Relaxed structures: P-3m1 SrMg2Bi2(10-11) on P63/m Si3N4(10-10)

2 cells of SrMg2Bi2(10-11) on 4 of Si3N4(10-10), with [1-210] along [1-216]; the film is strained by +3.1% and −0.4% in the plane and −0.4% along its normal. The learned potential PET-MAD placed the film on the substrate, for up to three pairs of terminations. DFT then relaxed up to 6 Å on each side of the interface, with the rest of the substrate held and the rest of the film rigid, and the same atoms of each slab alone.

The interface (24 Bi, 24 Mg, 96 N, 72 Si and 12 Sr atoms), relaxed in r2SCAN+rVV10:
228
Lattice="5.8054 7.5971 0 -5.8054 7.5971 0 0 0 53.76" pbc="T T F"
N -0.723 3.792 7.019
N 2.179 3.792 7.019
N -0.723 11.389 7.019
N 2.18 11.389 7.019
N -3.63 6.566 7.137
N -0.727 6.566 7.137
N 2.175 6.566 7.137
N -0.727 14.164 7.137
Si -5.082 7.366 7.199
Si -2.179 7.366 7.199
Si 0.724 7.366 7.199
Si 3.627 7.366 7.199
N 0.725 1.39 7.32
N -2.178 8.987 7.32
N 0.725 8.987 7.32
N 3.628 8.987 7.32
Si -0.726 2.332 7.725
Si -3.629 9.929 7.725
Si -0.726 9.929 7.725
Si 2.177 9.929 7.725
Si -3.628 5.009 8.093
Si -0.725 5.009 8.093
Si 2.178 5.009 8.093
Si -0.725 12.606 8.093
N -2.177 5.274 9.048
N 0.726 5.274 9.048
N 3.629 5.274 9.048
N 0.726 12.871 9.048
N -0.725 2.349 9.482
N -3.628 9.946 9.482
N -0.725 9.946 9.482
N 2.177 9.946 9.482
Si 0.726 2.409 10.424
Si -2.177 10.006 10.424
Si 0.726 10.006 10.424
Si 3.629 10.006 10.424
Si -2.179 5.399 10.784
Si 0.724 5.399 10.784
Si 3.627 5.399 10.784
Si 0.724 12.996 10.784
N -3.63 6.233 11.227
N -0.728 6.233 11.227
N 2.175 6.233 11.227
N -0.728 13.831 11.227
N 0.725 1.015 11.443
N -2.177 3.803 11.449
N 0.725 3.803 11.449
N -2.177 8.612 11.443
N 0.725 8.612 11.443
N 3.628 8.612 11.443
N -2.177 11.4 11.449
N 0.725 11.4 11.449
Si -3.628 7.812 11.935
Si -0.726 7.812 11.935
Si 2.177 7.812 11.935
Si 5.08 7.812 11.935
Si -2.177 3.583 13.171
Si 0.726 3.583 13.171
Si -2.177 11.18 13.171
Si 0.726 11.18 13.171
N -3.628 7.597 13.65
N -0.726 7.597 13.65
N 2.177 7.597 13.65
N 5.08 7.597 13.65
N -0.726 2.776 13.67
N -3.628 10.373 13.67
N -0.726 10.373 13.67
N 2.177 10.373 13.67
N -2.177 5.169 13.871
N 0.726 5.169 13.871
N 3.628 5.169 13.871
N 0.726 12.766 13.871
Si -3.628 6.005 14.321
Si -0.726 6.005 14.321
Si 2.177 6.005 14.321
Si -0.726 13.602 14.321
Si -0.726 1.377 14.693
Si -3.628 8.974 14.693
Si -0.726 8.974 14.693
Si 2.177 8.974 14.693
N 0.726 1.406 15.642
N -2.177 9.003 15.642
N 0.726 9.003 15.642
N 3.628 9.003 15.642
N -3.628 6.191 16.044
N -0.726 6.191 16.044
N 2.177 6.191 16.044
N -0.726 13.788 16.044
Si -2.177 6.22 16.992
Si 0.726 6.22 16.992
Si 3.628 6.22 16.992
Si 0.726 13.817 16.992
Si 0.726 1.592 17.365
Si -2.177 9.189 17.365
Si 0.726 9.189 17.365
Si 3.628 9.189 17.365
N -0.726 2.428 17.814
N -3.628 10.025 17.814
N -0.726 10.025 17.814
N 2.177 10.025 17.814
N -2.177 4.821 18.015
N 0.726 4.821 18.015
N 3.628 4.821 18.015
N -5.08 7.597 18.036
N -2.177 7.597 18.036
N 0.726 7.597 18.036
N 3.628 7.597 18.036
N 0.726 12.418 18.015
Si -0.726 4.014 18.515
Si 2.177 4.014 18.515
Si -0.726 11.611 18.515
Si 2.177 11.611 18.515
Si -5.08 7.382 19.75
Si -2.177 7.382 19.75
Si 0.726 7.382 19.75
Si 3.628 7.382 19.75
N 2.172 3.807 20.222
N -3.629 6.574 20.234
N -0.724 6.574 20.227
N 2.177 6.578 20.245
N -0.727 11.406 20.227
N 2.182 11.397 20.233
N -0.722 3.783 20.273
N -0.726 14.179 20.263
N -2.178 8.972 20.449
N 0.726 8.971 20.431
N 3.626 8.964 20.448
N 0.724 1.366 20.453
Si -0.728 2.169 20.928
Si -3.635 9.813 20.892
Si -0.72 9.809 20.889
Si 2.175 9.799 20.9
Si -3.618 5.186 21.265
Si -0.716 5.204 21.275
Si 2.164 5.182 21.273
Si -0.729 12.774 21.282
N 3.611 5.222 22.227
N -2.167 5.266 22.206
N 0.723 5.261 22.231
N 0.742 12.834 22.217
N 2.179 9.928 22.619
N -0.702 10.026 22.596
N -3.663 10.055 22.592
N -0.726 2.096 22.728
Si -2.189 10.07 23.509
Si 0.734 10.02 23.568
Si 3.575 10.057 23.642
Si 0.773 2.507 23.658
Si -2.142 5.334 23.943
Si 0.719 5.326 23.988
Si 3.608 5.29 23.97
Si 0.749 12.895 23.953
Si 5.067 7.904 24.197
N -2.21 8.509 24.235
N -0.725 13.822 24.299
N -3.622 6.124 24.535
N -0.718 6.201 24.453
N 2.185 6.155 24.529
N -2.182 3.803 24.576
N 0.752 3.808 24.65
N -5.045 8.574 24.599
N 0.694 8.598 24.635
N 3.578 8.575 24.625
N 0.764 11.344 24.634
N -2.128 11.336 24.657
Si -0.815 7.817 24.979
Si -3.559 7.784 25.063
Si 2.137 7.759 25.234
Mg -0.664 10.841 26.028
Mg 2.391 11.738 26.124
Sr 2.005 4.188 26.772
Bi -2.216 8.388 27.345
Bi 1.965 7.586 27.902
Sr 5.357 8.061 27.929
Bi 0.296 12.507 27.944
Bi -1.037 3.645 28.101
Mg -0.67 6.324 28.865
Mg 2.127 10.445 28.946
Mg -3.056 8.485 30.573
Mg -0.254 12.271 30.649
Bi -2.894 11.296 31.184
Bi -5.733 7.542 31.253
Sr -0.485 3.351 31.473
Sr 2.449 7.137 31.499
Bi -0.989 6.788 31.807
Bi 1.914 10.587 31.807
Mg -3.655 5.839 32.581
Mg -0.753 9.638 32.581
Mg 2.614 3.978 34.133
Mg 5.517 7.777 34.133
Bi -0.051 3.027 34.906
Bi 2.852 6.825 34.906
Sr -0.574 6.466 35.187
Sr 2.328 10.265 35.187
Bi -3.999 6.113 35.471
Bi -1.097 9.912 35.471
Mg -3.763 8.963 36.245
Mg -0.861 12.761 36.245
Mg -0.396 3.303 37.798
Mg 2.506 7.102 37.798
Bi -0.159 6.15 38.571
Bi 2.744 9.949 38.571
Sr -3.585 5.791 38.852
Sr -0.682 9.59 38.852
Bi -4.107 9.237 39.136
Bi -1.204 13.036 39.136
Mg 1.934 4.489 39.91
Mg 4.837 8.288 39.91
Mg -0.504 6.427 41.462
Mg 2.398 10.225 41.462
Bi -3.169 5.475 42.235
Bi -0.267 9.274 42.235
Sr -3.693 8.915 42.517
Sr -0.79 12.714 42.517
Bi 1.572 4.789 42.804
Bi 4.475 8.588 42.804
Mg -1.108 3.85 43.641
Mg 1.795 7.649 43.641
Mg -3.619 5.83 45.1
Mg -0.716 9.629 45.1
Bi -3.303 8.613 46.004
Bi -0.4 12.412 46.004
Sr 2.022 4.43 46.124
Sr 4.925 8.229 46.124
Bi -1.398 4.095 46.555
Bi 1.505 7.894 46.555
Mg -1.154 6.927 46.794
Mg 1.749 10.726 46.794

The strained slab of P-3m1 SrMg2Bi2(10-11) alone (24 Bi, 24 Mg and 12 Sr atoms), relaxed in r2SCAN+rVV10:
60
Lattice="5.8054 7.5971 0 -5.8054 7.5971 0 0 0 33.6" pbc="T T F"
Mg -2.968 5.358 7.009
Mg -0.066 9.156 7.009
Bi -2.723 8.191 7.266
Bi 0.18 11.989 7.266
Sr 2.578 4.038 7.728
Sr 5.48 7.837 7.729
Bi -0.805 3.663 7.786
Bi 2.098 7.461 7.786
Mg -0.495 6.449 8.732
Mg 2.407 10.248 8.732
Mg -3.01 8.43 10.204
Mg -0.107 12.228 10.204
Bi -5.685 7.482 11.027
Bi -2.783 11.28 11.027
Sr -0.422 3.353 11.276
Sr 2.481 7.152 11.276
Bi -0.931 6.787 11.596
Bi 1.972 10.586 11.596
Mg -3.598 5.838 12.37
Mg -0.695 9.636 12.37
Mg 2.672 3.977 13.923
Mg 5.574 7.776 13.923
Bi 0.007 3.026 14.695
Bi 2.909 6.824 14.695
Sr -0.517 6.465 14.977
Sr 2.386 10.264 14.977
Bi -3.942 6.112 15.261
Bi -1.039 9.911 15.261
Mg -3.706 8.962 16.035
Mg -0.803 12.76 16.035
Mg -0.339 3.302 17.587
Mg 2.564 7.101 17.587
Bi -0.101 6.149 18.36
Bi 2.801 9.948 18.36
Sr -3.527 5.79 18.642
Sr -0.625 9.589 18.642
Bi -4.05 9.236 18.926
Bi -1.147 13.034 18.926
Mg 1.991 4.488 19.7
Mg 4.894 8.287 19.7
Mg -0.447 6.426 21.252
Mg 2.456 10.224 21.252
Bi -3.112 5.474 22.025
Bi -0.209 9.273 22.025
Sr -3.635 8.914 22.306
Sr -0.733 12.713 22.306
Bi 1.63 4.788 22.593
Bi 4.532 8.587 22.593
Mg -1.05 3.849 23.43
Mg 1.852 7.647 23.43
Mg -3.562 5.829 24.89
Mg -0.659 9.628 24.89
Bi -3.246 8.612 25.794
Bi -0.343 12.411 25.794
Sr 2.079 4.429 25.913
Sr 4.982 8.228 25.913
Bi -1.341 4.094 26.345
Bi 1.562 7.893 26.345
Mg -1.096 6.926 26.584
Mg 1.806 10.725 26.584
